Relaxed structures from a DFT study of a recoiling N atom in Si3N4; β-Si3N4 structure, off the threefold axes, bonded to 3 Si, 182-atom cell at 0 K, 60° from pointing at a bonded neighbour, on a line that passes 0.3 Å from the Si atom 3.4 Å ahead

They can include metastable forms, forms that only their symmetry keeps from distorting, and reference structures, such as a clean host or a free molecule. Many lattices were held, and may come from another functional. Learned potentials proposed many of the starting structures, and made any amorphous part.

A supercell after a recoil (104 N and 78 Si atoms), relaxed in r2SCAN:
182
Lattice="11.4032 6.5836 0 11.4032 -6.5836 2.9051 7.6021 0 -11.6204" pbc="T T T"
N 12.788 -0.272 -10.772
Si 9.989 1.086 -10.762
Si 13.007 1.447 -10.758
N 16.262 2.139 -10.79
Si 18.777 3.854 -10.78
N 20.361 4.593 -10.773
N 11.387 2.108 -10.715
N 18.993 -2.291 -9.312
N 21.777 -2.254 -9.309
N 11.396 -2.231 -9.325
N 14.184 -2.236 -9.331
Si 17.405 -1.591 -9.324
Si 9.819 -1.543 -9.343
Si 12.799 -1.225 -9.331
Si 20.366 -1.24 -9.312
N 17.601 0.139 -9.329
N 25.161 0.133 -9.325
N 13.937 1.849 -9.347
N 21.42 1.909 -9.322
Si 15.474 2.636 -9.332
Si 22.995 2.616 -9.321
N 15.21 4.34 -9.322
N 17.975 4.36 -9.332
Si 16.579 5.396 -9.327
Si 16.732 -5.115 -7.898
N 19.925 -4.606 -7.887
N 15.143 -4.45 -7.908
Si 14.983 -2.737 -7.871
Si 22.603 -2.727 -7.86
N 24.203 -2.076 -7.876
N 16.564 -2.027 -7.872
N 12.803 -0.277 -7.876
N 20.388 -0.28 -7.868
N 27.996 -0.263 -7.887
Si 10.377 1.044 -7.918
Si 17.64 1.084 -7.868
Si 25.185 1.088 -7.876
Si 13.191 1.424 -7.862
Si 20.588 1.442 -7.871
N 11.667 2.131 -7.859
N 16.262 2.138 -7.867
N 19.011 2.145 -7.877
N 23.793 2.119 -7.872
Si 18.782 3.863 -7.883
N 20.365 4.613 -7.9
N 16.613 6.342 -7.872
N 17.504 -4.604 -6.474
N 10.063 0.161 -6.458
Si 19.181 -4.051 -6.369
N 11.384 -2.258 -6.429
N 19.023 -2.305 -6.4
N 14.172 -2.232 -6.422
N 21.861 -2.155 -6.431
Si 9.806 -1.558 -6.434
Si 17.429 -1.614 -6.415
Si 25.009 -1.587 -6.411
Si 12.77 -1.229 -6.41
Si 20.39 -1.245 -6.414
N 17.605 0.128 -6.418
N 25.163 0.141 -6.424
N 13.938 1.849 -6.38
N 21.416 1.898 -6.42
Si 15.473 2.635 -6.4
Si 22.992 2.608 -6.417
N 15.211 4.34 -6.414
N 17.981 4.359 -6.427
Si 13.61 5.002 -6.423
Si 16.583 5.393 -6.42
N 20.718 -4.312 -5.396
Si 16.753 -5.091 -4.978
N 12.388 -4.47 -4.966
N 15.147 -4.445 -4.974
Si 22.59 -2.779 -4.975
Si 14.973 -2.733 -4.963
N 8.959 -2 -4.989
N 16.558 -2.027 -4.966
N 24.185 -2.033 -4.96
N 5.184 -0.266 -4.951
N 12.797 -0.273 -4.966
N 20.392 -0.288 -4.962
Si 10.008 1.114 -4.991
Si 17.634 1.082 -4.963
Si 25.189 1.092 -4.967
Si 13.006 1.449 -4.966
Si 20.585 1.435 -4.969
N 11.409 2.134 -4.982
N 19.006 2.132 -4.974
Si 11.194 3.85 -4.973
Si 18.785 3.849 -4.976
N 12.782 4.54 -4.966
N 8.573 2.089 -4.948
N 16.263 2.138 -4.945
N 19.432 -4.817 -4.829
Si 11.582 -3.971 -3.517
N 11.379 -2.255 -3.518
N 18.978 -2.273 -3.486
N 21.792 -2.254 -3.517
N 14.162 -2.236 -3.509
Si 9.794 -1.567 -3.526
Si 17.388 -1.585 -3.509
Si 20.374 -1.251 -3.517
Si 5.173 -1.222 -3.509
Si 12.762 -1.218 -3.51
N 17.583 0.139 -3.509
N 25.172 0.145 -3.509
N 9.988 0.154 -3.535
N 6.185 1.911 -3.492
N 13.834 1.894 -3.509
N 21.409 1.901 -3.521
Si 7.781 2.597 -3.493
Si 15.417 2.608 -3.507
N 10.375 4.338 -3.519
N 15.196 4.321 -3.501
N 17.981 4.348 -3.52
Si 13.606 4.994 -3.512
N 17.432 -4.595 -3.444
Si 19.037 -4 -3.417
Si 13.766 -5.498 -2.053
N 12.372 -4.478 -2.063
Si 7.38 -2.74 -2.067
N 8.959 -2.022 -2.072
N 16.541 -2.022 -2.054
N 5.196 -0.273 -2.055
N 12.792 -0.272 -2.055
N 20.405 -0.285 -2.069
Si 10.014 1.09 -2.073
Si 17.611 1.086 -2.058
Si 20.578 1.44 -2.072
Si 12.985 1.45 -2.061
N 8.604 2.099 -2.056
N 11.395 2.13 -2.067
N 16.215 2.112 -2.052
N 18.991 2.127 -2.068
Si 11.181 3.844 -2.066
N 12.768 4.544 -2.058
Si 16.696 -5.124 -2.012
N 15.121 -4.447 -2
Si 14.958 -2.731 -2.05
Si 5.373 1.451 -2.038
N 13.764 -6.45 -0.601
N 9.999 -4.68 -0.619
Si 11.582 -3.98 -0.609
N 11.382 -2.262 -0.605
N 18.982 -2.268 -0.603
N 6.571 -2.237 -0.613
N 14.161 -2.234 -0.592
Si 9.795 -1.581 -0.615
Si 17.39 -1.588 -0.607
Si 5.167 -1.223 -0.609
Si 12.761 -1.221 -0.599
Si 20.369 -1.232 -0.617
N 2.402 0.137 -0.605
N 9.993 0.142 -0.617
N 17.572 0.138 -0.605
N 6.222 1.899 -0.592
N 13.82 1.899 -0.605
Si 7.811 2.609 -0.603
Si 15.402 2.606 -0.606
N 10.378 4.35 -0.615
N 15.19 4.321 -0.601
Si 13.606 5.005 -0.617
Si 13.803 -5.493 0.846
N 12.39 -4.492 0.839
Si 7.382 -2.743 0.835
N 8.961 -2.029 0.839
N 16.561 -2.042 0.847
N 20.394 -0.278 0.831
Si 10.035 1.09 0.836
Si 17.597 1.086 0.845
Si 12.989 1.445 0.848
Si 20.56 1.447 0.823
N 11.41 2.14 0.841
N 18.974 2.125 0.826
N 15.184 -4.456 0.876
Si 14.976 -2.74 0.852
N 12.792 -0.278 0.858
N 16.204 2.121 0.851
N 9.967 -4.672 2.268
Si 11.564 -4.022 2.292
N 19 -2.263 2.288
Si 17.409 -1.594 2.293
Si 20.375 -1.217 2.288

A supercell after a recoil (104 N and 78 Si atoms), relaxed in r2SCAN:
182
Lattice="11.4032 6.5836 0 11.4032 -6.5836 2.9051 7.6021 0 -11.6204" pbc="T T T"
N 12.784 -0.249 -10.766
Si 10.035 1.112 -10.787
Si 13.022 1.473 -10.768
N 11.413 2.132 -10.762
N 16.222 2.14 -10.782
Si 18.735 3.879 -10.763
N 20.342 4.609 -10.767
N 15.254 4.403 -9.355
N 11.383 -2.209 -9.327
N 14.176 -2.216 -9.334
N 19.007 -2.248 -9.324
Si 9.776 -1.633 -9.32
Si 17.412 -1.567 -9.329
Si 12.79 -1.197 -9.325
Si 20.388 -1.204 -9.332
N 17.597 0.159 -9.328
N 25.153 0.152 -9.338
N 13.854 1.931 -9.322
N 21.409 1.956 -9.335
Si 23.003 2.629 -9.331
Si 15.439 2.706 -9.326
N 17.952 4.371 -9.311
Si 16.698 5.617 -9.276
Si 16.74 -5.09 -7.997
N 27.908 -0.21 -7.964
N 20.046 -4.469 -7.893
N 15.163 -4.42 -7.92
Si 14.98 -2.714 -7.878
Si 22.602 -2.716 -7.876
N 16.575 -2.028 -7.878
N 24.185 -2.035 -7.877
N 12.786 -0.264 -7.878
N 20.425 -0.241 -7.888
Si 10.004 1.117 -7.891
Si 17.613 1.116 -7.876
Si 25.2 1.1 -7.884
Si 13.005 1.458 -7.886
Si 20.585 1.486 -7.878
N 11.399 2.122 -7.908
N 16.215 2.133 -7.867
N 23.806 2.142 -7.886
N 18.995 2.163 -7.873
Si 18.737 3.877 -7.866
N 20.349 4.594 -7.872
N 16.203 6.228 -7.686
N 17.643 -4.593 -6.587
Si 19.242 -3.92 -6.464
N 11.393 -2.247 -6.425
N 14.184 -2.234 -6.42
N 19.009 -2.22 -6.444
N 21.782 -2.227 -6.433
Si 9.807 -1.569 -6.414
Si 17.408 -1.56 -6.426
Si 25.06 -1.572 -6.428
Si 12.783 -1.217 -6.416
Si 20.392 -1.189 -6.435
N 9.974 0.155 -6.445
N 17.593 0.161 -6.427
N 25.146 0.161 -6.439
N 13.813 1.859 -6.421
N 21.426 1.93 -6.427
Si 15.388 2.567 -6.404
Si 23.021 2.618 -6.416
N 17.948 4.363 -6.401
Si 13.579 4.993 -6.411
N 15.127 4.244 -6.309
Si 16.472 5.3 -6.335
N 18.01 -6.045 -5.992
N 12.448 -4.456 -4.975
N 15.265 -4.486 -4.996
N 20.037 -4.421 -5.002
Si 15.017 -2.779 -4.98
Si 22.598 -2.725 -4.985
N 8.963 -2.018 -4.971
N 16.579 -2.02 -4.98
N 24.186 -2.046 -4.981
N 12.799 -0.276 -4.965
N 20.416 -0.256 -4.979
Si 10.009 1.101 -4.974
Si 17.622 1.093 -4.964
Si 25.265 1.077 -4.97
Si 12.977 1.444 -4.968
Si 20.591 1.47 -4.978
N 8.617 2.12 -4.976
N 11.391 2.129 -4.983
N 16.209 2.087 -4.955
N 18.998 2.143 -4.968
Si 11.173 3.845 -4.97
Si 18.777 3.86 -4.963
N 12.745 4.552 -4.952
Si 16.853 -5.327 -4.922
N 5.161 -0.291 -4.911
N 17.633 -4.707 -3.484
Si 11.624 -3.972 -3.529
Si 19.194 -3.984 -3.523
N 11.398 -2.256 -3.517
N 14.187 -2.259 -3.532
N 18.999 -2.265 -3.537
N 21.785 -2.243 -3.531
Si 9.808 -1.579 -3.515
Si 17.407 -1.585 -3.523
Si 5.162 -1.226 -3.475
Si 12.791 -1.23 -3.519
Si 20.381 -1.222 -3.536
N 9.984 0.147 -3.524
N 17.602 0.14 -3.514
N 25.121 0.136 -3.503
N 6.22 1.894 -3.508
N 13.813 1.906 -3.52
N 21.435 1.914 -3.535
Si 7.797 2.612 -3.524
Si 15.4 2.605 -3.512
N 10.361 4.336 -3.519
N 15.184 4.318 -3.471
N 17.974 4.344 -3.501
Si 13.593 4.997 -3.508
Si 13.801 -5.501 -2.064
Si 16.78 -5.154 -2.05
N 12.42 -4.454 -2.067
N 15.191 -4.467 -2.059
Si 14.986 -2.751 -2.073
Si 7.386 -2.736 -2.058
N 8.968 -2.024 -2.062
N 16.565 -2.034 -2.073
N 12.816 -0.269 -2.07
N 20.411 -0.271 -2.089
Si 10.008 1.099 -2.069
Si 17.617 1.092 -2.066
Si 5.389 1.455 -2.055
Si 12.979 1.459 -2.069
Si 20.595 1.454 -2.093
N 8.611 2.119 -2.071
N 11.389 2.137 -2.066
N 16.212 2.11 -2.06
N 19.001 2.132 -2.069
Si 11.166 3.854 -2.058
N 5.194 -0.266 -2.035
N 12.753 4.56 -2.05
N 13.772 -6.445 -0.603
N 10.026 -4.67 -0.65
Si 11.607 -3.96 -0.627
N 18.987 -2.257 -0.635
N 6.573 -2.229 -0.606
N 11.395 -2.244 -0.606
N 14.177 -2.241 -0.618
Si 9.804 -1.568 -0.611
Si 17.397 -1.581 -0.621
Si 5.169 -1.212 -0.594
Si 12.783 -1.211 -0.615
Si 20.369 -1.22 -0.635
N 2.39 0.148 -0.604
N 17.574 0.146 -0.613
N 9.986 0.156 -0.612
N 6.23 1.906 -0.608
N 13.812 1.926 -0.616
Si 7.81 2.625 -0.615
Si 15.401 2.617 -0.615
N 15.187 4.333 -0.589
N 10.354 4.368 -0.611
Si 13.6 5.011 -0.612
Si 13.818 -5.484 0.834
N 12.422 -4.462 0.826
Si 7.387 -2.731 0.839
Si 14.985 -2.734 0.834
N 8.967 -2.018 0.842
N 16.564 -2.031 0.831
N 12.814 -0.252 0.837
N 20.393 -0.264 0.801
Si 10.009 1.113 0.84
Si 17.605 1.098 0.835
Si 12.976 1.476 0.835
Si 20.583 1.456 0.783
N 16.209 2.137 0.841
N 18.991 2.137 0.82
N 11.391 2.163 0.843
N 15.199 -4.451 0.852
N 10.019 -4.647 2.211
Si 11.606 -3.966 2.267
N 18.98 -2.254 2.254
N 14.183 -2.235 2.292
Si 17.397 -1.576 2.285
Si 20.341 -1.2 2.269
